Relaxed structures: P63/mmc Mg(0001) on Fm-3m Cu(111)

9 cells of Mg(0001) on 13 of Cu(111), with [2-1-10] along [3-41]; the film is strained by −3.5% and −3.5% in the plane and +1.7% along its normal. The learned potential PET-MAD placed the film on the substrate, for up to three pairs of terminations. DFT then relaxed up to 6 Å on each side of the interface, with the rest of the substrate held and the rest of the film rigid, and the same atoms of each slab alone.

The interface (Cu78Mg45), relaxed in r2SCAN+rVV10:
123
Lattice="-2.5239 8.7432 0 -6.3098 -6.5574 0 0 0 36" pbc="T T F"
Cu -6.309 -3.648 6.547
Cu -3.785 -3.648 6.547
Cu -7.571 -1.462 6.547
Cu -5.047 -1.462 6.547
Cu -2.523 -1.462 6.547
Cu -6.309 0.724 6.547
Cu -3.785 0.724 6.547
Cu -1.261 0.724 6.547
Cu -7.571 2.909 6.547
Cu -5.047 2.909 6.547
Cu -2.523 2.909 6.547
Cu -3.785 5.095 6.547
Cu -2.523 7.281 6.547
Cu -6.31 -5.106 8.575
Cu -5.048 -2.92 8.575
Cu -6.31 -0.734 8.575
Cu -3.786 -0.734 8.575
Cu -1.262 -0.734 8.575
Cu -7.572 1.452 8.575
Cu -5.048 1.452 8.575
Cu -2.524 1.452 8.575
Cu -6.31 3.638 8.575
Cu -3.786 3.638 8.575
Cu -1.262 3.638 8.575
Cu -5.048 5.823 8.575
Cu -2.524 5.823 8.575
Cu -5.043 -4.369 10.607
Cu -6.305 -2.184 10.607
Cu -3.781 -2.184 10.607
Cu -7.567 0.002 10.607
Cu -5.043 0.002 10.607
Cu -2.519 0.002 10.607
Cu -8.829 2.188 10.607
Cu -6.305 2.188 10.607
Cu -3.781 2.188 10.607
Cu -1.257 2.188 10.607
Cu -5.043 4.374 10.607
Cu -2.519 4.374 10.607
Cu -3.781 6.559 10.607
Cu -2.53 -1.445 12.638
Cu -1.255 0.757 12.646
Cu -3.78 5.095 12.644
Cu -2.51 7.304 12.64
Cu -6.308 -3.629 12.658
Cu -3.793 -3.637 12.654
Cu -7.561 -1.458 12.653
Cu -5.057 -1.448 12.665
Cu -6.303 0.738 12.685
Cu -3.786 0.739 12.681
Cu -7.559 2.936 12.668
Cu -5.043 2.918 12.688
Cu -2.519 2.916 12.673
Cu -1.283 -0.679 14.628
Cu -5.045 5.828 14.643
Cu -2.496 5.858 14.642
Cu -6.321 -5.047 14.714
Cu -5.067 -2.905 14.721
Cu -6.336 -0.707 14.747
Cu -3.832 -0.742 14.706
Cu -7.58 1.535 14.718
Cu -2.534 1.46 14.741
Cu -3.746 3.645 14.733
Cu -1.252 3.659 14.73
Cu -5.06 1.475 14.775
Cu -6.293 3.686 14.755
Cu -3.758 6.615 16.555
Cu -3.728 -2.313 16.73
Cu -2.632 -0.095 16.727
Cu -0.156 0.09 16.724
Cu -5.075 -4.382 16.826
Cu -6.256 -2.157 16.841
Cu -5.097 -0.008 16.836
Cu -7.6 0.194 16.761
Cu -1.334 2.244 16.83
Cu -4.878 4.395 16.78
Cu -2.405 4.53 16.767
Cu -3.773 2.167 16.851
Cu -6.306 2.291 16.858
Mg -4.306 -1.453 19.035
Mg -7.226 -0.847 19.041
Mg -2.13 0.726 19.043
Mg -8.01 2.091 19.04
Mg -3.063 3.557 19.039
Mg -6.027 4.317 19.046
Mg -3.889 6.482 19.007
Mg -6.383 -3.696 19.069
Mg -5.118 1.402 19.076
Mg -4.706 -3.195 21.63
Mg -2.601 -1.016 21.605
Mg -5.556 -0.291 21.634
Mg -0.485 1.161 21.63
Mg -3.439 1.889 21.636
Mg -6.385 2.626 21.637
Mg -1.347 4.071 21.633
Mg -4.289 4.807 21.613
Mg -2.185 6.987 21.607
Mg -6.386 -3.699 24.209
Mg -4.283 -1.513 24.209
Mg -7.227 -0.785 24.209
Mg -2.179 0.673 24.209
Mg -5.124 1.401 24.209
Mg -8.069 2.13 24.209
Mg -3.021 3.587 24.209
Mg -5.965 4.316 24.209
Mg -3.862 6.501 24.209
Mg -4.702 -3.215 26.841
Mg -2.598 -1.029 26.841
Mg -5.543 -0.3 26.841
Mg -0.495 1.157 26.841
Mg -3.44 1.886 26.841
Mg -6.384 2.614 26.841
Mg -1.336 4.071 26.841
Mg -4.281 4.8 26.841
Mg -2.178 6.986 26.841
Mg -6.384 -3.699 29.497
Mg -4.281 -1.513 29.497
Mg -7.225 -0.784 29.497
Mg -2.178 0.673 29.497
Mg -5.122 1.402 29.497
Mg -8.067 2.13 29.497
Mg -3.019 3.587 29.497
Mg -5.963 4.316 29.497
Mg -3.86 6.502 29.497

The strained slab of P63/mmc Mg(0001) alone (Mg45), relaxed in r2SCAN+rVV10:
45
Lattice="-2.5239 8.7432 0 -6.3098 -6.5574 0 0 0 24" pbc="T T F"
Mg -6.391 -3.72 6.72
Mg -4.286 -1.534 6.72
Mg -7.233 -0.803 6.717
Mg -2.186 0.654 6.712
Mg -5.131 1.381 6.712
Mg -8.075 2.111 6.716
Mg -3.026 3.568 6.718
Mg -5.971 4.298 6.716
Mg -3.867 6.483 6.718
Mg -4.71 -3.229 9.375
Mg -2.607 -1.043 9.373
Mg -5.552 -0.315 9.373
Mg -0.502 1.141 9.375
Mg -3.448 1.871 9.371
Mg -6.389 2.6 9.371
Mg -1.346 4.058 9.374
Mg -4.29 4.786 9.374
Mg -2.186 6.972 9.374
Mg -6.394 -3.719 11.999
Mg -4.29 -1.533 11.999
Mg -7.235 -0.804 11.999
Mg -2.187 0.653 11.999
Mg -5.132 1.381 11.999
Mg -8.076 2.11 11.999
Mg -3.028 3.567 11.999
Mg -5.973 4.296 11.999
Mg -3.87 6.482 11.999
Mg -4.709 -3.234 14.631
Mg -2.606 -1.049 14.631
Mg -5.551 -0.32 14.631
Mg -0.503 1.137 14.631
Mg -3.447 1.866 14.631
Mg -6.392 2.594 14.631
Mg -1.344 4.052 14.631
Mg -4.289 4.78 14.631
Mg -2.185 6.966 14.631
Mg -6.392 -3.718 17.288
Mg -4.288 -1.533 17.288
Mg -7.233 -0.804 17.288
Mg -2.185 0.653 17.288
Mg -5.13 1.382 17.288
Mg -8.074 2.11 17.288
Mg -3.026 3.568 17.288
Mg -5.971 4.296 17.288
Mg -3.868 6.482 17.288
